Relaxed structures from a DFT study of the aqueous equilibrium [CoCl3(H2O)3]⁻ ⇌ [CoCl3(OH)]²⁻ + 2 H2O + H⁺

They can include metastable forms and fragments. Learned potentials proposed many of the starting structures.

A dissolved species (3 Cl, 1 Co, 2 H and 1 O atoms, charge -1, quartet), relaxed in B3LYP-D4 in a continuum of water:
7
pbc="F F F"
Co 0.105 -0.718 0.261
Cl 0.421 -0.561 2.524
Cl 1.867 -1.634 -0.878
Cl -1.919 -1.614 -0.317
O 0.11 1.275 -0.362
H -0.045 1.407 -1.313
H -0.538 1.845 0.086

A dissolved species (3 Cl, 1 Co, 4 H and 2 O atoms, charge -1, quartet), relaxed in B3LYP-D4 in a continuum of water:
10
pbc="F F F"
Co -0.075 -0.015 -0.117
Cl 1.128 0.219 1.854
Cl -2.348 -0.446 -0.064
Cl 0.98 0.176 -2.167
O -0.57 2.188 -0.006
O 0.488 -2.206 -0.129
H -0.21 2.503 0.84
H 1.031 -2.319 -0.928
H -1.535 2.228 0.109
H 1.11 -2.328 0.608

A dissolved species (3 Cl, 1 Co, 6 H and 3 O atoms, charge -1, quartet), relaxed in B3LYP-D4 in a continuum of water:
13
pbc="F F F"
Co 0.01 -0.615 -0.112
Cl -2.153 -1.675 -0.327
Cl 1.143 -1.269 -2.148
Cl 1.114 -1.949 1.58
O -0.857 1.054 -1.325
O -0.888 0.512 1.6
O 1.706 0.821 0.165
H 2.231 0.404 0.87
H -0.49 0.087 2.378
H -1.786 0.796 -1.449
H 2.236 0.691 -0.64
H -0.451 0.929 -2.2
H -1.814 0.214 1.608

A dissolved species (3 Cl, 1 Co, 4 H and 2 O atoms, charge -1, quartet), relaxed in B3LYP-D4 in a continuum of water:
10
pbc="F F F"
Co 0.054 -0.284 0.012
Cl -1.511 0.589 -1.462
Cl 0.415 -2.56 0.032
Cl 1.261 1.08 1.45
O 1.647 0.081 -1.552
O -1.569 -0.399 1.583
H 1.192 0.483 -2.311
H -1.324 0.242 2.271
H -2.368 -0.026 1.175
H 2.205 0.793 -1.197

A dissolved species (3 Cl, 1 Co, 4 H and 2 O atoms, charge -1, quartet), relaxed in B3LYP-D4 in a continuum of water:
10
pbc="F F F"
Co -0.287 -0.05 -0.047
Cl 0.501 0.2 2.122
Cl -2.532 -0.454 -0.383
Cl 1.117 0.086 -1.89
O -0.533 2.195 -0.144
O 0.222 -2.25 0.11
H 0.073 2.501 -0.838
H 0.899 -2.421 -0.566
H -0.152 2.538 0.682
H 0.692 -2.346 0.955

A dissolved species (3 Cl, 1 Co, 6 H and 3 O atoms, charge -1, quartet), relaxed in B3LYP-D4 in a continuum of water:
13
pbc="F F F"
Co -0.359 -0.077 -0.633
Cl -0.816 2.092 -1.593
Cl 1.165 -1.109 -2.218
Cl -2.406 -1.249 -1.054
O 0.189 -1.741 0.745
O -1.206 0.8 1.283
O 1.529 0.886 0.157
H 2.188 0.503 -0.448
H -0.49 0.958 1.92
H -0.604 -2.303 0.753
H 0.848 -2.255 0.248
H -1.466 1.689 0.986
H 1.427 1.805 -0.145

A dissolved species with 12 outer waters (3 Cl, 1 Co, 26 H and 13 O atoms, charge -1, quartet), relaxed in B3LYP-D4 in a continuum of water:
43
pbc="F F F"
Co -0.414 -2.515 -0.495
Cl 0.695 -3.439 1.3
Cl 0.564 -3.239 -2.467
Cl -2.679 -2.937 -0.476
O -0.22 -0.503 -0.519
H -0.456 -0.12 -1.413
H -0.705 0.081 0.133
O 2.286 2.936 0.199
H 1.823 3.498 -0.44
H 1.656 2.836 0.955
O -2.154 -1.811 -3.643
H -2.637 -2.018 -2.822
H -1.354 -2.368 -3.571
O -1.524 1.329 0.902
H -1.708 1.868 0.094
H -0.84 1.819 1.42
O 1.877 -0.324 -3.333
H 2.206 -0.027 -2.455
H 1.614 -1.252 -3.174
O -1.946 2.543 -1.523
H -1.486 3.382 -1.675
H -1.488 1.889 -2.1
O -0.752 0.487 -2.945
H -1.3 -0.257 -3.293
H 0.17 0.306 -3.247
O 1.304 0.222 3.494
H 0.516 -0.373 3.514
H 1.934 -0.225 2.878
O 2.971 -1.104 1.701
H 2.393 -1.877 1.559
H 2.883 -0.585 0.866
O 2.428 0.314 -0.631
H 2.418 1.273 -0.39
H 1.491 0.031 -0.528
O -0.822 -1.569 3.484
H -0.404 -2.22 2.887
H -1.618 -1.266 2.983
O -2.983 -0.734 1.965
H -2.985 -1.388 1.24
H -2.548 0.06 1.575
O 0.548 2.465 2.274
H 0.4 3.156 2.938
H 0.848 1.653 2.779

A dissolved species with 12 outer waters (3 Cl, 1 Co, 26 H and 13 O atoms, charge -1, quartet), relaxed in B3LYP-D4 in a continuum of water:
43
pbc="F F F"
Co 0.803 -2.1 -0.456
Cl 1.988 -2.159 1.536
Cl 2.087 -2.678 -2.266
Cl -1.095 -3.421 -0.307
O 0.244 -0.187 -0.698
H -0.333 -0.015 -1.498
H -0.135 0.322 0.082
O -0.983 -2.476 2.798
H -0.026 -2.317 2.663
H -1.269 -2.826 1.931
O 1.564 0.019 -4
H 1.897 0.679 -3.357
H 1.776 -0.837 -3.574
O -1.367 -4.395 4.794
H -2.055 -4.03 5.371
H -1.242 -3.712 4.097
O 3.632 2.448 0.356
H 3.082 1.97 1.029
H 3.571 3.384 0.599
O -1.027 0.221 -2.998
H -1.544 -0.613 -3.108
H -0.191 0.098 -3.508
O -0.402 2.932 -2.33
H -0.839 2.102 -2.606
H 0.517 2.639 -2.127
O 2.067 1.063 2.118
H 2.179 0.105 1.964
H 1.122 1.224 1.878
O 2.027 1.693 -1.753
H 2.661 2.04 -1.08
H 1.526 0.994 -1.278
O -2.23 -0.025 3.05
H -2.13 0.268 3.968
H -1.8 -0.914 3.017
O -1.507 3.506 0.097
H -1.112 4.333 0.412
H -1.105 3.35 -0.798
O -0.557 1.274 1.331
H -0.945 2.111 0.969
H -1.21 0.88 1.962
O -2.325 -2.203 -3.07
H -2.023 -2.603 -2.23
H -3.289 -2.143 -2.981

A dissolved species with 12 outer waters (3 Cl, 1 Co, 30 H and 15 O atoms, charge -1, quartet), relaxed in B3LYP-D4 in a continuum of water:
49
pbc="F F F"
Co 0.549 -1.094 -0.254
Cl -1.655 -2.217 0.173
Cl 0.986 -2.084 -2.48
Cl 1.966 -2.636 1.022
O -0.442 0.465 -1.273
O 0.19 0.083 1.593
O 2.285 0.257 -0.434
H 3.054 -0.031 0.082
H 1.048 0.159 2.088
H -1.383 0.597 -1.039
H 2.598 0.342 -1.377
H -0.399 0.544 -2.249
H -0.432 -0.359 2.216
O -2.183 -2.22 -2.953
H -2.253 -2.339 -1.983
H -1.212 -2.129 -3.067
O 2.624 -0.022 2.798
H 2.466 -0.306 3.731
H 2.738 -0.865 2.316
O -3.307 0.312 -3.106
H -3.313 0.582 -2.167
H -2.966 -0.615 -3.082
O 1.268 2.809 -3.103
H 1.209 2.915 -2.124
H 0.438 2.361 -3.365
O 0.538 -2.899 3.882
H -0.295 -2.402 3.733
H 0.979 -2.877 3.004
O -1.636 -1.32 3.136
H -2.405 -0.921 3.57
H -1.965 -1.715 2.3
O 1.349 2.949 -0.299
H 1.692 2.033 -0.217
H 0.469 2.912 0.126
O -0.845 1.154 -3.953
H -0.58 0.537 -4.652
H -1.788 0.93 -3.743
O 2.796 0.495 -3.052
H 2.174 -0.244 -3.208
H 2.264 1.321 -3.167
O -3.024 0.774 -0.235
H -2.547 1.406 0.35
H -2.871 -0.108 0.153
O -1.16 2.4 1.086
H -0.645 1.597 1.354
H -1.324 2.887 1.908
O 2.044 -1.09 5.287
H 1.437 -0.553 5.819
H 1.469 -1.774 4.855

A dissolved species with 12 outer waters (3 Cl, 1 Co, 30 H and 15 O atoms, charge -1, quartet), relaxed in B3LYP-D4 in a continuum of water:
49
pbc="F F F"
Co 0.136 -1.653 0.386
Cl -2.205 -2.453 0.126
Cl 1.108 -2.749 -1.655
Cl 0.717 -3.388 2.019
O -0.299 0.109 -0.751
O -0.616 -0.439 2.107
O 2.043 -0.69 0.715
H 2.452 -0.913 1.581
H 0.09 0.076 2.587
H -1.249 0.277 -0.924
H 2.738 -0.836 0.023
H 0.144 0.164 -1.628
H -0.963 -1.066 2.761
O -3.083 0.332 -0.923
H -3.674 0.423 -1.686
H -3.084 -0.622 -0.682
O -1.77 -2.75 -2.994
H -2.137 -2.678 -2.086
H -0.813 -2.848 -2.806
O 0.852 0.033 -3.278
H 1.065 -0.894 -3.055
H -0.044 -0.009 -3.697
O -1.734 -0.266 -4.159
H -2.257 0.328 -3.599
H -1.83 -1.157 -3.736
O 2.837 1.598 -2.036
H 2.525 1.865 -1.144
H 2.053 1.213 -2.48
O 3.795 -0.919 -1.34
H 3.192 -1.535 -1.796
H 3.543 -0.023 -1.672
O 2.733 -1.402 3.302
H 3.603 -1.764 3.529
H 2.155 -2.177 3.109
O -4.267 2.032 3.408
H -3.605 1.842 2.7
H -4.8 1.225 3.467
O -2.375 1.581 1.45
H -2.78 1.257 0.617
H -1.785 0.838 1.725
O 2.009 2.073 0.676
H 1.9 1.095 0.669
H 1.104 2.456 0.594
O 1.292 1.001 3.388
H 1.651 1.535 2.654
H 1.927 0.261 3.489
O -0.448 3.338 0.549
H -0.682 3.546 -0.368
H -1.166 2.734 0.862

A dissolved species (3 Cl, 1 Co, 1 H and 1 O atoms, charge -2, quartet), relaxed in B3LYP-D4 in a continuum of water:
6
pbc="F F F"
Co -0.266 -0.213 0.038
Cl -0.541 -0.967 -2.158
Cl -2.359 0.3 0.969
Cl 0.776 -1.884 1.3
O 0.745 1.442 0.093
H 1.646 1.322 -0.242

A dissolved species with 12 outer waters (3 Cl, 1 Co, 25 H and 13 O atoms, charge -2, quartet), relaxed in B3LYP-D4 in a continuum of water:
42
pbc="F F F"
Co -1.214 -0.952 0.858
Cl -2.172 -2.373 -0.725
Cl -2.938 0.412 1.66
Cl -0.402 -2.18 2.678
O 0.25 0.066 0.091
H 1.106 -0.072 0.529
O 1.871 -3.806 1.055
H 2.48 -3.105 0.709
H 1.217 -3.32 1.596
O 0.545 0.144 -2.553
H -0.392 0.12 -2.843
H 0.465 0.124 -1.556
O 2.95 0.407 1.429
H 2.985 1.293 1.039
H 2.349 0.488 2.214
O 0.493 -4.108 -1.323
H 0.959 -4.073 -0.452
H -0.345 -3.629 -1.164
O -2.287 0.124 -2.838
H -2.411 0.881 -2.219
H -2.351 -0.664 -2.263
O -2.564 2.208 -0.984
H -1.645 2.481 -0.737
H -2.852 1.691 -0.203
O -0.058 2.644 0.033
H 0.116 1.643 0.039
H 0.685 3.047 -0.44
O 2.089 -2.131 -2.497
H 1.497 -2.845 -2.164
H 1.5 -1.344 -2.604
O -0.633 2.457 2.739
H -1.415 1.893 2.576
H -0.338 2.687 1.828
O -4.157 4.446 -1.291
H -3.947 5.029 -0.547
H -3.581 3.656 -1.157
O 1.198 0.525 3.52
H 0.551 1.231 3.273
H 0.712 -0.31 3.367
O 3.457 -1.883 -0.087
H 2.989 -1.858 -0.957
H 3.237 -1.044 0.373

A dissolved species with 12 outer waters (3 Cl, 1 Co, 25 H and 13 O atoms, charge -2, quartet), relaxed in B3LYP-D4 in a continuum of water:
42
pbc="F F F"
Co 0.057 -0.442 1.353
Cl -1.397 -1.88 0.233
Cl -1.231 0.882 2.796
Cl 1.481 -1.717 2.721
O 1.094 0.683 0.177
H 1.952 0.292 -0.081
O 0.624 3.315 0.017
H 0.886 2.356 0.112
H 0.738 3.5 -0.94
O 3.461 -0.595 -0.991
H 2.935 -0.775 -1.804
H 3.449 -1.453 -0.519
O -0.881 -3.712 3.596
H -0.617 -4.097 4.446
H -0.114 -3.162 3.327
O -3.847 4.764 0.441
H -4.477 4.589 -0.273
H -3.196 4.024 0.385
O -2.546 0.644 -1.503
H -2.409 1.394 -0.876
H -2.338 -0.15 -0.973
O 0.124 0.834 -2.309
H -0.851 0.748 -2.205
H 0.464 0.777 -1.365
O 3.026 -3.059 0.321
H 3.647 -3.756 0.583
H 2.6 -2.754 1.152
O 0.716 3.441 -2.814
H 1.601 3.479 -3.207
H 0.512 2.472 -2.731
O -2.022 2.705 0.292
H -1.085 3.005 0.144
H -1.959 2.183 1.118
O 0.92 -3.359 -1.497
H 0.18 -2.954 -1
H 1.67 -3.344 -0.862
O 1.739 -1.243 -3.133
H 1.086 -0.532 -2.931
H 1.413 -2.024 -2.628
O -2.836 -1.719 3.97
H -2.396 -0.926 3.609
H -2.173 -2.435 3.85
